Relaxed structures from a DFT study of a regular In-O bond near the interface of amorphous HfO2 on amorphous InGaZn4O7

They can include metastable forms and reference structures, such as a clean host or a free molecule. Learned potentials proposed many of the starting structures, and made any amorphous part.

A reaction's end (Ga11H2Hf40In11O158Zn44), relaxed in HSE06:
266
Lattice="11 0 0 0 11 0 0 0 26.5684" pbc="T T T"
H 8.428 2.41 0.307
O 2.951 6.467 0.557
O 10.966 7.1 0.576
In 1.508 2.538 0.85
O 9.616 9.456 0.94
O 6.564 8.906 1.025
O 7.931 2.414 1.139
O 1.832 10.033 1.081
Zn 0.001 10.833 1.087
Zn 7.325 7.109 1.169
Zn 5.927 2.114 1.277
O 5.545 0.225 1.376
O 1.295 4.502 1.399
O 6.154 5.552 1.371
Zn 2.759 8.377 1.355
Zn 3.475 0.141 1.815
In 7.785 10.407 1.77
Zn 4.365 5.99 1.94
O 10.92 1.623 1.988
Zn 10.135 7.905 2.229
O 2.724 1.855 2.38
Ga 9.271 2.326 2.669
Zn 7.044 4.413 2.702
O 5.599 3.157 2.83
O 8.415 7.2 2.827
O 4.002 7.741 2.784
Zn 5.403 8.965 2.756
O 9.004 4.111 2.863
O 8.453 0.734 3.125
Zn 1.444 5.147 3.178
O 3.461 5.366 3.581
Zn 0.999 1.818 3.723
In 3.769 3.183 3.712
O 0.142 6.527 3.676
O 6.853 9.736 3.724
O 4.054 10.467 3.717
O 10.225 9.173 3.941
In 9.092 5.699 4.213
Zn 5.752 0.242 4.403
O 1.768 3.53 4.373
Zn 9.706 0.062 4.49
Zn 8.218 8.636 4.514
O 10.181 1.969 4.585
Ga 3.531 6.963 4.642
O 2.192 8.368 4.606
O 7.122 4.884 4.66
Ga 0.401 8.004 4.779
O 1.538 0.382 5.043
Ga 2.848 10.053 5.042
O 4.957 2.026 5.088
Zn 6.345 3.342 5.421
O 5.062 7.408 5.58
O 8.294 7.163 5.739
Zn 1.103 4.643 5.885
O 10.117 4.98 5.931
Zn 9.632 3.066 6.088
Zn 6.507 6.144 6.053
O 8.852 10.401 6.107
O 2.452 6.082 6.22
O 6.007 10.863 6.391
Ga 1.221 1.335 6.587
O 0.115 7.927 6.588
O 7.786 2.426 6.727
Zn 5.386 8.97 6.707
Zn 4.671 1.29 6.83
O 3.39 9.589 6.8
Ga 7.677 0.521 6.947
O 0.567 3 6.948
O 5.395 4.529 6.889
Zn 10.196 9.589 7.285
In 9.503 6.557 7.364
O 2.86 1.173 7.476
Zn 3.741 5.281 7.512
Zn 2 7.651 7.531
O 0.16 0.283 7.677
O 7.699 5.488 8.041
O 6.365 8.318 8.322
In 6.652 3.639 8.38
Ga 2.71 10.476 8.434
O 5.279 2.043 8.532
Zn 0.675 3.888 8.722
O 9.425 8.416 8.723
O 7.714 0.263 8.755
O 10.741 5.59 8.766
O 3.512 6.891 8.825
O 1.543 9.085 8.82
O 2.646 4.165 8.922
Zn 3.329 2.353 9.217
Ga 0.285 0.916 9.41
Zn 4.66 8.355 9.418
Zn 5.77 0.541 9.628
In 6.768 6.441 9.607
O 4.228 10.251 9.584
O 10.723 2.58 9.81
In 7.727 9.34 9.774
O 2.067 0.752 9.86
O 5.373 4.911 10.055
In 10.968 8.946 10.225
Zn 8.287 1.342 10.436
O 7.394 3.113 10.401
O 10.16 10.873 10.374
In 3.338 5.522 10.456
Ga 10.309 5.924 10.489
O 6.096 7.995 10.822
O 8.459 6.113 10.889
O 4.088 2.084 11.053
O 0.531 7.159 11.068
O 6.934 10.975 11.098
Zn 5.587 3.348 11.338
O 8.951 8.87 11.467
In 3.352 10.975 11.522
Zn 8.456 4.252 11.613
O 10.457 4.543 11.72
Zn 10.794 2.604 11.762
O 3.725 6.95 12.027
O 1.622 9.818 11.951
O 2.338 4.61 12.094
Zn 2.058 7.965 12.155
Zn 9.467 10.596 12.235
O 9.113 1.579 12.3
Zn 2.765 2.665 12.4
Zn 8.324 7.393 12.521
Ga 5.197 7.956 12.515
O 4.741 9.736 12.582
Zn 6.404 10.775 12.945
O 1.043 1.823 12.985
Zn 0.608 5.419 13.075
O 5.164 3.996 13.171
O 6.556 7.052 13.4
O 3.754 0.926 13.471
O 8.195 4.083 13.543
Zn 3.502 5.065 13.655
Zn 1.065 10.848 13.688
O 6.563 1.602 13.802
O 1.413 7.107 13.765
Ga 8.288 2.251 13.855
Zn 6.503 5.102 13.926
O 9.557 6.654 13.86
O 10.216 9.959 13.904
Zn 10.757 8.098 14.328
O 7.182 9.605 14.325
O 2.968 3.18 14.407
O 10.947 4.244 14.632
Zn 4.094 10.252 14.601
Hf 4.826 2.222 14.684
O 4.535 8.211 14.748
O 2.198 9.723 14.896
Hf 1.145 2.664 14.989
O 9.304 1.517 15.2
Hf 9.266 5.229 15.283
Hf 2.601 7.704 15.394
Hf 8.776 10.298 15.422
O 3.11 5.744 15.457
Hf 6.532 7.853 15.519
O 0.969 0.841 15.631
O 7.252 5.886 15.578
O 4.8 0.692 16.042
O 5.098 3.765 16.058
O 0.665 7.929 16.143
O 8.495 8.322 16.114
O 8.173 3.753 16.222
O 7.584 0.425 16.628
O 10.271 9.958 16.696
O 1.854 3.266 16.811
Hf 1.323 10.225 16.861
O 5.406 6.566 17.02
O 5.902 9.095 17.045
Hf 3.377 4.615 17.138
O 9.78 5.98 17.058
Hf 8.75 2.08 17.221
O 2.926 8.742 17.166
Hf 6.59 4.713 17.344
Hf 10.147 7.955 17.485
Hf 5.853 0.059 17.691
O 10.269 3.471 18.032
O 1.944 0.628 18.115
Hf 4.491 7.935 18.167
O 10.133 1.004 18.333
O 7.256 2.852 18.334
O 2.973 6.219 18.346
Hf 0.917 2.241 18.511
O 4.89 4.272 18.501
O 7.696 5.84 18.74
O 0.461 9.244 18.661
O 8.787 8.634 18.911
O 4.691 9.895 18.991
O 7.436 0.256 19.103
Hf 9.596 5.081 19.135
O 2.314 3.786 19.181
O 0.175 6.633 19.168
O 5.098 1.496 19.251
Hf 9.307 10.595 19.6
O 5.588 7.383 19.832
Hf 1.8 5.662 20.043
Hf 4.167 3.233 20.079
Hf 7.654 7.572 20.194
Hf 7.203 2.013 20.337
O 8.669 3.611 20.372
O 0.662 1.955 20.518
Hf 1.117 8.894 20.456
Hf 4.39 0.006 20.604
O 10.951 4.618 20.722
O 2.681 7.538 20.684
O 2.437 10.353 20.785
O 8.966 1.135 20.876
O 8.983 6.345 20.911
O 5.883 3.473 21.089
O 10.843 10.371 21.06
O 3.362 1.705 21.228
O 3.456 4.891 21.239
O 8.348 9.463 21.248
O 6.16 0.55 21.542
Hf 10.067 2.74 21.518
Hf 4.66 7.386 21.677
O 4.835 9.411 21.824
Hf 1.619 0.814 22.012
O 10.956 7.953 22.019
O 6.761 7.838 22.104
O 1.346 5.87 22.325
Hf 10.181 5.884 22.45
Hf 6.769 9.889 22.538
O 7.743 2.568 22.652
O 5.567 5.906 22.744
O 1.564 2.994 22.896
Hf 10.008 9.889 22.936
O 10.786 1.133 23.029
Hf 6.392 4.128 22.964
Hf 2.755 4.487 23.116
O 1.328 9.752 23.132
O 10.199 3.935 23.184
O 8.2 5.537 23.44
O 3.55 7.561 23.378
Hf 1.512 7.679 23.448
O 8.29 10.921 23.476
O 4.5 3.463 23.613
O 8.853 8.331 23.814
O 2.558 0.801 23.881
Hf 7.123 7.153 24.147
Hf 7.675 1.574 24.421
O 6.176 9.039 24.419
O 10.911 6.737 24.452
Hf 0.309 2.518 24.574
O 5.729 0.865 24.669
O 2.418 5.726 24.717
O 7.025 3.619 24.922
Zn 8.986 4.27 24.889
O 10.651 9.809 24.941
Hf 3.988 1.972 25.007
O 9.347 2.199 25.22
Hf 1.799 10.427 25.232
O 5.611 6.278 25.315
O 1.97 8.361 25.309
Hf 3.851 7.184 25.407
O 2.203 3.048 25.47
O 10.815 4.224 25.705
Hf 9.876 8.105 25.706
H 8.426 10.511 25.856
O 0.724 0.992 26.033
O 8.182 7.059 25.955
O 3.622 0.22 26.082
Hf 5.563 10.202 26.105
O 7.671 0.021 26.165
Zn 5.881 4.547 26.26
Hf 1.071 5.654 26.34
O 4.775 2.979 26.53
O 4.261 8.748 26.513
